Relaxed structures: amorphous Zr57Si34La9 oxide

A learned potential made each cell by melting and quenching, and DFT then relaxed it at 0 K.

A cell of the glass, with its volume free (La4O66Si11Zr19), relaxed in r2SCAN+rVV10:
100
Lattice="11.0079 0 0 0 11.0079 0 0 0 11.0079" pbc="T T T"
O 8.61 3.131 0.026
O 7.988 5.651 0.108
Zr 4.782 1.804 0.231
O 5.216 10.783 0.177
O 0.318 6.056 0.39
La 1.82 7.851 0.52
Si 6.412 9.793 0.594
O 6.162 8.199 0.656
O 3.453 6.165 0.783
Si 2.03 0.045 1.009
Zr 10.043 1.926 1.099
Zr 7.073 4.076 1.137
Si 0.945 4.72 1.125
O 0.796 1.024 1.307
O 6.454 2.057 1.334
O 9.583 9.374 1.259
O 10.545 3.946 1.363
O 3.297 0.93 1.486
O 4.052 3.264 1.746
O 5.83 5.586 1.901
O 1.855 9.756 2.004
O 6.981 10.126 2.118
O 8.895 1.43 2.479
O 1.706 5.083 2.476
Zr 3.832 5.144 2.53
O 7.772 4.017 3.066
O 8.856 6.999 3.149
Zr 8.721 9.006 3.138
Zr 7.026 0.941 3.166
Zr 3.449 2.073 3.361
O 4.372 6.772 3.649
O 1.76 7.68 3.719
O 5.204 1.445 3.781
O 10.497 9.046 4.034
Zr 1.382 9.682 3.98
La 6.743 6.252 4.166
O 2.538 0.416 4.308
O 1.642 2.888 4.293
O 10.124 3.409 4.305
O 3.85 3.996 4.317
Si 8.483 3.477 4.427
La 10.847 6.497 4.396
O 8.152 10.648 4.352
O 7.816 2.064 4.837
O 10.77 0.862 4.91
Si 0.25 2.403 4.954
O 7.62 8.263 4.968
Zr 3.291 7.342 5.205
O 8.126 4.69 5.445
O 2.796 9.237 5.414
O 5.281 10.482 5.696
O 2.103 5.807 5.797
Zr 8.935 0.56 5.974
Zr 2.716 3.792 6.064
O 5.25 6.818 6.086
Zr 3.42 0.089 6.185
O 10.727 5.305 6.412
O 3.584 2.064 6.473
O 0.751 2.743 6.522
Si 8.019 8.326 6.548
O 0.413 7.955 6.595
O 9.203 9.493 6.734
O 9.338 2.505 6.86
O 8.366 6.834 7.033
Si 6.025 10.3 7.12
O 7.206 0.417 7.25
O 4.332 4.702 7.212
Zr 8.987 4.894 7.349
O 6.733 8.874 7.409
Si 4.634 6.327 7.494
O 3.311 7.31 7.583
O 1.938 10.381 7.577
Zr 0.971 6.376 7.729
O 10.366 0.608 7.799
Si 10.814 2.266 7.869
Zr 0.033 9.521 7.91
O 4.659 10.382 8.066
O 7.338 3.964 8.298
O 1.953 4.539 8.331
Zr 5.421 3.807 8.802
O 10.216 5.978 8.842
O 1.114 2.112 8.939
O 10.053 3.439 8.879
O 5.432 6.151 8.893
Zr 3.136 9.309 8.966
La 8.088 1.678 9.113
O 1.332 8.129 9.071
Si 2.048 3.334 9.449
O 5.884 1.946 9.474
O 10.005 9.247 9.597
O 3.573 2.826 9.652
O 3.907 8.061 10.259
Zr 9.681 4.948 10.509
O 7.63 10.059 10.521
O 2.224 10.336 10.566
O 9.607 0.576 10.662
O 5.569 4.319 10.727
Si 9.252 9.979 10.809
O 1.617 3.857 10.936
Zr 5.257 6.595 10.961

A cell of the glass, with its volume free (La2O67Si12Zr20), relaxed in r2SCAN+rVV10:
101
Lattice="11.0568 0 0 0 11.0568 0 0 0 11.0568" pbc="T T T"
O 0.904 2.937 0.045
O 3.849 5.261 0.111
Zr 0.86 10.359 0.118
Zr 8.599 1.264 0.34
O 9.152 4.958 0.262
O 0.826 6.273 0.255
La 8.733 7.376 0.371
O 6.682 8.434 0.5
O 4.135 2.423 0.801
O 7.04 2.616 0.78
Si 6.335 9.954 0.901
O 0.051 8.655 0.956
O 2.602 10.295 1.038
O 4.241 8.023 1.265
O 7.786 10.646 1.309
Si 0.639 7.255 1.534
O 9.544 2.578 1.599
O 2.051 4.207 1.716
Zr 4.052 4.127 1.82
O 0.454 0.539 1.854
Zr 7.978 4.066 1.956
Zr 0.516 2.849 2.125
O 8.059 6.098 2.398
O 2.01 7.326 2.379
O 5.609 10.087 2.361
O 10.513 6.748 2.526
Zr 3.605 9.463 2.469
O 5.979 4.296 2.676
O 8.666 8.545 2.95
Si 9.051 7.01 3.303
Si 0.956 0.191 3.361
O 10.986 4.126 3.43
O 3.896 5.596 3.429
O 1.891 1.583 3.589
Zr 7.45 10.085 3.573
Si 2.784 6.722 3.707
O 1.733 9.885 3.702
O 7.292 1.013 3.801
O 8.294 3.514 3.846
O 4.101 2.874 3.866
O 3.513 8.12 4.181
O 3.849 0.045 4.329
O 10.749 0.464 4.302
Si 3.334 1.589 4.476
O 6.281 8.857 4.597
Si 7.768 2.258 4.709
Zr 5.435 4.44 4.668
O 1.702 6.228 4.779
O 9.273 6.517 4.789
Zr 10.96 5.384 5.052
O 6.298 6.152 5.173
O 8.617 10.099 5.348
O 6.552 2.935 5.64
Si 6.194 7.672 5.692
Zr 3.052 9.523 5.71
O 8.838 1.709 5.807
O 3.025 1.932 6.07
O 0.503 3.793 6.12
Zr 10.343 0.164 6.196
O 3.945 4.849 6.213
O 4.753 7.849 6.449
O 1.455 10.65 6.558
O 7.444 7.998 6.728
Si 8.143 9.444 6.773
Zr 2.253 3.761 6.874
O 11.011 6.397 6.876
O 4.244 10.49 6.924
O 2.37 8.113 7.351
O 9.694 9.425 7.387
O 7.215 10.539 7.521
Zr 3.921 6.367 7.621
O 10.212 1.296 7.804
La 7.789 2.121 7.892
Zr 2.805 0.663 7.998
Zr 10.767 7.786 8.119
O 1.918 2.504 8.391
O 2.519 5.065 8.479
O 5.616 5.841 8.483
Zr 5.511 10.268 8.719
O 4.6 1.206 8.833
O 8.185 4.777 8.807
Si 2.537 8.591 8.93
O 3.372 9.931 9.137
O 6.081 3.439 9.347
O 10.975 4.426 9.293
O 5.643 8.446 9.256
Zr 0.155 2.006 9.417
Si 6.635 4.961 9.383
O 9.482 7.185 9.358
O 3.315 7.307 9.544
O 1.032 8.766 9.505
O 1.47 0.417 9.555
O 7.292 0.888 9.788
Si 9.453 4.395 9.841
O 9.214 2.74 9.864
O 10.263 0.439 10.605
Zr 5.496 1.881 10.588
Zr 1.823 4.751 10.579
O 6.65 5.766 10.805
Zr 5.041 7.165 10.78
O 5.428 10.749 10.889

A cell of the glass, with its volume free (La4O66Si11Zr19), relaxed in r2SCAN+rVV10:
100
Lattice="11.044 0 0 0 11.044 0 0 0 11.044" pbc="T T T"
O 10.033 9.322 0.288
O 10.11 3.887 0.477
O 9.445 6.547 0.664
O 5.583 3.001 0.818
Zr 6.186 4.951 0.896
O 4.171 5.203 0.873
O 1.608 3.661 1.169
O 2.684 10.507 1.169
La 4.117 7.583 1.289
Si 9.55 5.116 1.378
Zr 3.505 3.316 1.516
O 8.15 10.651 1.478
La 0.148 10.87 1.809
O 8.08 4.665 1.93
O 5.43 10.5 1.862
O 0.68 7.719 2.103
O 5.99 6.367 2.481
Si 6.919 10.283 2.486
O 10.608 5.285 2.634
O 3.017 1.765 2.861
Zr 3.682 10.832 2.881
O 7.11 8.764 2.981
O 10.369 1.568 3.175
Si 10.988 6.786 3.195
O 4.575 3.748 3.325
O 3.422 6.283 3.266
O 3.845 8.829 3.347
La 8.166 2.578 3.406
Zr 7.649 6.955 3.602
O 1.611 10.242 3.602
O 7.07 0.357 3.67
O 9.565 7.342 3.737
Zr 5.042 5.456 4.295
O 7.097 4.956 4.428
O 0.898 6.557 4.55
Zr 2.776 7.654 4.545
O 4.433 0.692 4.744
O 1.608 3.407 4.723
Zr 3.506 2.647 4.774
Zr 10.984 2.005 5.047
O 9.788 3.719 5.036
Si 1.221 10.152 5.165
O 6.982 2.347 5.359
O 10.823 9.513 5.402
O 6.861 7.186 5.48
Zr 6.355 0.475 5.642
O 9.374 0.941 5.631
O 4.098 6.814 5.724
O 7.458 9.702 5.729
O 1.394 0.614 5.769
O 4.489 4.257 5.84
Zr 0.384 4.845 5.869
O 2.442 9.362 5.918
La 7.726 4.197 6.61
Si 7.168 8.33 6.573
Zr 9.4 10.298 6.62
O 3.313 2.092 6.768
O 9.983 5.822 6.946
O 0.346 3.025 6.969
O 5.06 10.605 7.011
O 2.005 5.049 7.085
Zr 3.126 0.089 7.178
O 8.745 8.136 7.163
Zr 4 5.628 7.473
O 7.547 0.247 7.645
O 6.405 2.628 7.943
O 6.005 5.687 7.915
O 6.253 8.491 7.86
Si 9.481 6.921 8.046
Zr 2.089 3.147 8.08
O 10.464 10.828 8.131
Si 7.563 1.629 8.547
O 8.968 2.402 8.481
O 3.397 7.193 8.532
O 1.778 1.154 8.565
O 2.494 9.8 8.719
O 3.884 3.961 8.785
O 8.302 6.116 8.838
O 10.563 7.561 9.008
Zr 5.94 10.157 9.017
O 4.373 0.653 9.098
Zr 10.677 1.378 9.272
Si 6.78 5.826 9.337
Si 3.096 8.468 9.437
O 0.746 3.271 9.669
Zr 5.214 2.586 9.798
O 6.752 1.141 9.892
O 6.712 4.303 9.994
O 4.48 9.088 10.124
O 7.567 9.594 10.1
Zr 2.688 0.299 10.369
O 9.308 0.625 10.529
O 6.225 6.627 10.633
O 0.849 5.687 10.738
O 2.143 8.118 10.711
O 0.81 0.779 10.901
O 3.434 2.126 10.87
Si 0.628 4.135 11.043
Zr 0.089 7.521 10.972
Si 8.708 10.248 11.012

A cell of the glass, with its volume free (La2O65Si12Zr19), relaxed in r2SCAN+rVV10:
98
Lattice="10.8224 0 0 0 10.8224 0 0 0 10.8224" pbc="T T T"
Si 5.715 6.037 0.063
O 8.252 0.322 0.413
Zr 7.068 2.087 0.468
O 5.57 7.62 0.463
Zr 6.976 9.416 0.718
O 2.397 1.789 0.842
O 8.925 3.224 0.845
O 10.506 5.461 0.878
O 5.896 0.418 1.257
O 0.21 10.233 1.297
O 5.064 5.373 1.413
O 8.209 7.273 1.415
O 2.098 6.881 1.476
O 0.37 3.142 1.811
Si 0.696 6.202 1.95
Zr 1.877 8.936 1.854
O 3.484 10.142 1.93
Si 1.901 2.445 2.214
O 6.707 3.084 2.19
Si 9.599 3.127 2.333
O 10.681 7.619 2.312
Zr 4.779 7.265 2.486
Si 9.095 7.823 2.633
O 6.029 8.896 2.644
O 8.831 9.443 2.711
O 2.988 3.508 2.782
O 9.164 1.665 2.962
Zr 4.967 3.929 3.028
Zr 5.022 10.799 3.134
Zr 10.602 0.099 3.239
O 1.326 1.363 3.29
O 0.757 5.493 3.391
O 9.133 4.105 3.528
O 3.236 8.07 3.458
O 5.09 1.868 3.618
O 5.11 5.921 3.841
O 1.211 9.551 3.801
Zr 7.278 2.194 4.141
O 8.572 7.319 4.086
O 6.901 0.148 4.168
O 6.267 3.818 4.682
Zr 7.919 9.274 4.699
Zr 10.502 4.88 4.958
O 9.638 10.431 4.983
O 4.255 10.236 5.068
Zr 2.595 8.835 5.194
O 0.522 3.167 5.337
O 6.109 8.399 5.339
La 6.656 5.871 5.668
O 8.085 2.005 6.005
O 2.786 6.937 5.978
O 2.876 2.182 6.211
Si 5.219 9.473 6.2
O 8.896 5.078 6.268
Si 1.245 2.254 6.445
O 0.897 8.493 6.412
O 0.247 6.039 6.514
O 0.652 0.769 6.565
O 8.605 8.793 6.591
Zr 10.347 9.97 6.886
O 4.888 5.186 7.047
Si 1.505 6.856 7.008
O 4.002 8.779 6.992
O 6.335 10.32 7.032
O 5.462 2.234 7.347
Si 3.854 1.916 7.482
Zr 7.378 1.261 7.617
O 2.317 5.438 7.807
O 1.047 3.068 7.88
O 7.237 4.741 7.9
Si 8.744 5.314 7.879
Zr 4.18 6.771 7.876
O 6.074 7.485 7.905
O 3.571 0.575 8.259
O 8.835 10.727 8.299
O 8.698 6.874 8.42
O 2.04 7.632 8.437
Zr 7.481 8.774 8.372
O 3.554 3.231 8.511
Si 2.137 4.063 8.595
Zr 5.696 3.874 8.79
O 0.366 9.679 8.853
O 9.665 4.741 9.116
O 7.46 2.455 9.208
O 4.722 5.647 9.631
Si 1.243 8.483 9.563
O 6.222 9.813 9.748
O 10.575 1.596 10.01
O 1.664 4.24 10.109
O 8.524 8.704 10.206
O 0.122 7.586 10.277
Zr 9.956 10.625 10.344
Zr 10.67 3.504 10.429
La 3.83 0.474 10.547
O 5.324 2.689 10.475
O 7.182 5.524 10.486
Zr 9.147 6.619 10.486
O 2.294 9.16 10.589

A cell of the glass, with its volume free (La4O66Si11Zr19), relaxed in r2SCAN+rVV10:
100
Lattice="11.1073 0 0 0 11.1073 0 0 0 11.1073" pbc="T T T"
O 2.47 4.858 0.121
O 10.08 1.302 0.221
O 8.463 8.472 0.207
Zr 6.371 3.091 0.319
O 11.013 3.946 0.298
O 1.65 9.255 0.296
O 8.438 3.401 0.698
Zr 1.009 0.026 0.759
O 10.471 9.932 0.79
La 5.416 10.012 0.761
O 3.481 0.324 0.885
O 4.352 2.941 0.938
O 4.015 7.828 1.082
O 1.703 2.147 1.241
Si 3.29 1.816 1.386
O 7.903 10.759 1.546
O 9.075 6.251 1.639
Zr 10.329 7.743 1.654
O 0.713 6.067 1.944
O 4.863 5.739 1.994
Zr 0.991 3.931 2.144
O 6.463 3.716 2.294
Si 4.667 7.286 2.48
Zr 8.323 4.715 2.607
O 5.938 8.242 2.693
O 1.705 10.58 2.656
O 10.253 4.021 2.885
Si 8.75 10.492 2.92
O 3.558 1.989 3.03
Zr 4.529 3.917 2.987
O 9.396 8.987 3.009
O 5.15 10.746 3.022
O 2.63 4.75 3.178
O 10.047 0.312 3.28
O 0.648 8.182 3.293
Zr 1.587 6.524 3.842
O 3.656 7.234 3.773
Zr 3.297 11.104 3.784
O 7.811 6.093 3.994
Zr 0.164 10.017 4.127
O 1.011 2.886 4.168
O 7.797 10.537 4.237
O 8.387 3.387 4.307
Zr 6.074 9.553 4.365
O 5.224 3.978 4.845
O 1.548 0.146 5.004
Zr 10.413 3.73 4.983
O 0.077 5.595 5.008
O 4.005 9.608 5.114
O 6.012 7.607 5.309
Si 7.416 6.707 5.433
O 3.939 1.116 5.49
Zr 1.922 1.968 5.847
O 1.954 7.368 5.757
Zr 3.927 7.592 5.936
O 10.58 9.4 5.883
Zr 7.34 3.289 5.98
O 8.495 7.676 6.163
Si 4.478 4.203 6.333
O 6.251 10.308 6.275
O 3.014 3.565 6.356
O 7.126 5.414 6.369
O 0.135 2.527 6.567
O 8.115 1.511 6.654
O 4.346 5.787 6.681
O 9.13 3.855 6.771
La 10.868 7.163 6.874
La 8.536 10.067 6.945
Zr 4.458 10.964 6.947
O 5.613 3.504 7.249
O 2.363 0.447 7.524
O 4.417 8.801 7.57
Zr 9.688 2.077 7.825
O 10.774 0.291 7.979
O 5.491 0.819 8.349
O 0.462 5.627 8.462
Si 1.167 10.977 8.491
La 6.748 5.318 8.688
O 1.405 9.316 8.681
O 8.187 0.565 9.108
O 8.547 6.625 9.132
Si 5.009 8.588 9.091
O 9.411 9.168 9.109
Si 6.703 1.274 9.292
O 6.958 2.893 9.386
O 9.684 3.164 9.444
O 5.062 6.994 9.417
O 6.304 9.372 9.589
O 3.782 9.307 9.935
O 1.36 0.491 9.962
O 2.332 7.12 10.009
Si 9.16 7.808 9.994
Si 2.221 8.751 10.021
Zr 0.758 5.647 10.318
O 5.621 4.805 10.7
O 10.616 7.278 10.654
Zr 8.92 10.536 10.847
O 6.304 1.033 10.892
Si 9.806 2.892 11.024
Zr 4.015 6.059 11.045

A cell of the glass, with its volume free (La2O67Si12Zr20), relaxed in r2SCAN+rVV10:
101
Lattice="11.0583 0 0 0 11.0583 0 0 0 11.0583" pbc="T T T"
O 2.232 7.001 0.018
O 0.334 2.406 0.326
O 8.746 4.956 0.587
O 2.074 9.502 0.653
La 6.605 6.476 0.839
Si 1.49 3.388 0.917
O 6.093 3.998 0.999
O 10.299 7.147 1.043
Si 8.554 0.845 1.109
Zr 2.559 0.438 1.181
O 7.395 8.751 1.444
O 7 0.579 1.471
O 8.797 2.447 1.472
O 2.706 2.509 1.535
O 4.587 8.203 1.52
Zr 1.082 7.959 1.631
Zr 5.792 10.051 1.748
O 0.863 4.265 2.115
O 4.24 0.407 2.186
O 9.449 10.96 2.151
O 1.073 0.253 2.525
La 4.866 2.748 2.725
Zr 8.99 8.399 2.696
O 2.317 7.029 2.798
O 10.921 8.829 2.893
O 8.272 6.495 2.961
Si 10.682 0.343 3.212
O 5.756 6.617 3.207
O 10.492 1.979 3.418
Zr 8.745 3.275 3.383
O 3.92 4.645 3.459
Zr 3.995 7.721 3.481
O 7.024 4.33 3.697
O 5.501 9.561 3.755
Si 7.051 5.944 3.902
Zr 0.919 3.325 3.958
O 2.832 9.332 4.104
O 2.603 2.377 4.272
O 9.992 4.446 4.377
O 8.34 8.915 4.445
O 7.894 1.868 4.475
O 10.391 10.786 4.69
Si 3.383 4.906 4.925
O 5.315 1.844 5.041
O 1.693 4.991 5.031
O 3.623 6.528 5.292
Si 5.586 9.923 5.324
O 7.153 6.325 5.459
Si 2.607 10.07 5.508
Si 6.8 1.55 5.633
O 6.849 10.892 5.757
O 4.181 10.587 5.904
O 1.865 0.382 5.97
O 0.131 2.824 5.957
O 5.625 8.48 6.041
Zr 9.153 9.916 5.984
Zr 3.426 1.925 6.095
O 3.845 3.941 6.126
O 10.905 6.767 6.202
Zr 10.511 4.742 6.407
Zr 1.847 6.723 6.45
O 1.956 8.891 6.444
Si 6.629 7.336 6.601
O 7.159 2.172 7.06
O 9.327 0.483 7.248
O 7.908 8.153 7.207
O 10.393 9.059 7.303
Zr 0.206 1.466 7.506
O 9.13 5.367 7.621
O 5.751 6.453 7.621
O 1.105 5.14 7.66
O 2.019 2.448 7.772
O 4.352 1.587 7.894
Zr 9.551 7.253 8.106
O 2.523 7.251 8.286
Zr 1.213 9.196 8.376
Zr 8.065 1.262 8.653
O 10.068 2.572 8.732
O 0.75 11.022 8.725
O 3.769 4.98 8.922
O 6.612 11.031 8.901
Si 5.126 5.869 8.973
O 3.308 9.641 8.999
Zr 4.652 0.132 9.247
Zr 3.279 2.879 9.25
O 0.215 7.592 9.244
Zr 1.623 5.848 9.519
O 6.258 4.953 9.702
O 7.704 2.91 9.989
O 8.701 6.989 10.003
O 5.153 2.477 10.123
O 5.035 7.095 10.053
O 3.005 1.118 10.288
O 10.767 5.143 10.259
Si 6.3 3.529 10.524
O 9.003 0.795 10.619
O 2.141 4.084 10.631
Zr 9.698 3.215 10.667
Zr 3.638 8.451 10.687
Si 9.67 6.137 11
O 4.85 10.159 11.011
